Relaxed crystal structures

NaOsO3 (P21/m), no spin, relaxed in r2SCAN:
{"group": "P2_1/m", "cell": {"a": 5.569, "b": 7.289, "c": 5.505, "beta": 105.02}, "sites": [["Na", "2e", 0.3818, 0.25, 0.5262], ["Na", "2e", 0.8672, 0.25, 0.5008], ["Os", "4f", 0.223, 0.0001, -0.0033], ["O", "2e", 0.201, 0.25, 0.8923], ["O", "2e", 0.7309, 0.25, 0.8632], ["O", "4f", 0.0717, 0.0579, 0.2743], ["O", "4f", 0.5588, 0.0498, 0.2237]]}

NaOsO3 (P21/m), relaxed in PBEsol:
{"group": "P2_1/m", "cell": {"a": 5.567, "b": 7.283, "c": 5.526, "beta": 105.04}, "sites": [["Na", "2e", 0.3811, 0.25, 0.5277], ["Na", "2e", 0.867, 0.25, 0.5007], ["Os", "4f", 0.2232, 0, -0.003], ["O", "2e", 0.2006, 0.25, 0.8922], ["O", "2e", 0.7312, 0.25, 0.8631], ["O", "4f", 0.0716, 0.0579, 0.2729], ["O", "4f", 0.5584, 0.0498, 0.2221]]}

KOs2O6 (P4/mmm), relaxed in r2SCAN:
{"group": "P4/mmm", "cell": {"a": 7.971, "c": 3.754}, "sites": [["K", "1b", 0, 0, 0.5], ["K", "1d", 0.5, 0.5, 0.5], ["Os", "4l", 0.342, 0, 0], ["O", "4j", 0.1662, 0.1662, 0], ["O", "4n", 0.1866, 0.5, 0], ["O", "4m", 0.3406, 0, 0.5]]}

MgOs2O6 (P21/c), relaxed in r2SCAN:
{"group": "P2_1/c", "cell": {"a": 8.678, "b": 4.756, "c": 5.514, "beta": 121.85}, "sites": [["Mg", "2b", 0.5, 0, 0], ["Os", "4e", 0.1588, 0.9912, 0.0261], ["O", "4e", 0.0685, 0.2287, 0.2219], ["O", "4e", 0.2536, 0.7857, 0.8273], ["O", "4e", 0.3795, 0.1759, 0.205]]}

ScOs2O6 (P21/c), relaxed in r2SCAN:
{"group": "P2_1/c", "cell": {"a": 8.814, "b": 4.746, "c": 5.596, "beta": 121.75}, "sites": [["Sc", "2b", 0.5, 0, 0], ["Os", "4e", 0.1512, 0.9904, 0.02], ["O", "4e", 0.0667, 0.2392, 0.2144], ["O", "4e", 0.2519, 0.7786, 0.8331], ["O", "4e", 0.3802, 0.1775, 0.2035]]}

NaOs2O6 (P21/m), relaxed in r2SCAN:
{"group": "P2_1/m", "cell": {"a": 5.532, "b": 7.342, "c": 5.554, "beta": 103.39}, "sites": [["Na", "2e", 0.398, 0.25, 0.5129], ["Os", "4f", 0.2227, -0.0008, -0.0072], ["O", "2e", 0.2155, 0.25, 0.9223], ["O", "2e", 0.7528, 0.25, 0.9382], ["O", "4f", 0.0707, 0.0459, 0.2695], ["O", "4f", 0.547, 0.0313, 0.2249]]}

LaOs2O6 (P21/m), relaxed in r2SCAN:
{"group": "P2_1/m", "cell": {"a": 5.532, "b": 7.507, "c": 5.566, "beta": 102.79}, "sites": [["La", "2e", 0.3916, 0.25, 0.5244], ["Os", "4f", 0.2173, -0.0027, 0.9925], ["O", "2e", 0.2113, 0.25, 0.8844], ["O", "2e", 0.7379, 0.25, 0.8928], ["O", "4f", 0.0694, 0.0539, 0.2729], ["O", "4f", 0.547, 0.0396, 0.2348]]}

YOs2O6 (P21/m), relaxed in r2SCAN:
{"group": "P2_1/m", "cell": {"a": 5.523, "b": 7.372, "c": 5.273, "beta": 103.63}, "sites": [["Y", "2e", 0.3978, 0.25, 0.5196], ["Os", "4f", 0.2161, -0.0031, 0.9884], ["O", "2e", 0.2086, 0.25, 0.859], ["O", "2e", 0.7302, 0.25, 0.8725], ["O", "4f", 0.0779, 0.0648, 0.2831], ["O", "4f", 0.5485, 0.0425, 0.2495]]}

ThOs2O6 (P21/m), relaxed in r2SCAN:
{"group": "P2_1/m", "cell": {"a": 5.584, "b": 7.551, "c": 5.403, "beta": 103.62}, "sites": [["Th", "2e", 0.3887, 0.25, 0.5248], ["Os", "4f", 0.2157, -0.0038, 0.9899], ["O", "2e", 0.2036, 0.25, 0.857], ["O", "2e", 0.7299, 0.25, 0.8702], ["O", "4f", 0.0756, 0.0594, 0.2809], ["O", "4f", 0.5486, 0.0437, 0.2459]]}

ScOs2O6 (P21/m), relaxed in r2SCAN:
{"group": "P2_1/m", "cell": {"a": 5.484, "b": 7.206, "c": 5.043, "beta": 104.24}, "sites": [["Sc", "2e", 0.3973, 0.25, 0.5143], ["Os", "4f", 0.2148, -0.0041, 0.9857], ["O", "2e", 0.2104, 0.25, 0.8342], ["O", "2e", 0.719, 0.25, 0.8442], ["O", "4f", 0.0838, 0.0736, 0.293], ["O", "4f", 0.548, 0.0484, 0.2586]]}

AlOs2O6 (P21/m), relaxed in r2SCAN:
{"group": "P2_1/m", "cell": {"a": 5.407, "b": 7.064, "c": 4.806, "beta": 104.48}, "sites": [["Al", "2e", 0.4016, 0.25, 0.5039], ["Os", "4f", 0.2153, -0.0066, 0.9795], ["O", "2e", 0.2162, 0.25, 0.8008], ["O", "2e", 0.7038, 0.25, 0.8099], ["O", "4f", 0.0965, 0.083, 0.3018], ["O", "4f", 0.5409, 0.0656, 0.2648]]}

ScOs2O6 (P42/mnm), relaxed in r2SCAN:
{"group": "P4_2/mnm", "cell": {"a": 4.648, "c": 9.312}, "sites": [["Sc", "2a", 0, 0, 0], ["Os", "4e", 0, 0, 0.3303], ["O", "4f", 0.3178, 0.3178, 0], ["O", "8j", 0.2965, 0.2965, 0.326]]}

ScOs2O6 (C2/m), relaxed in r2SCAN:
{"group": "C2/m", "cell": {"a": 5.198, "b": 8.197, "c": 4.742, "beta": 88.25}, "sites": [["Sc", "2a", 0, 0, 0], ["Os", "4h", 0, 0.3502, 0.5], ["O", "4i", 0.3344, 0, 0.2343], ["O", "8j", 0.8321, 0.1717, 0.2841]]}
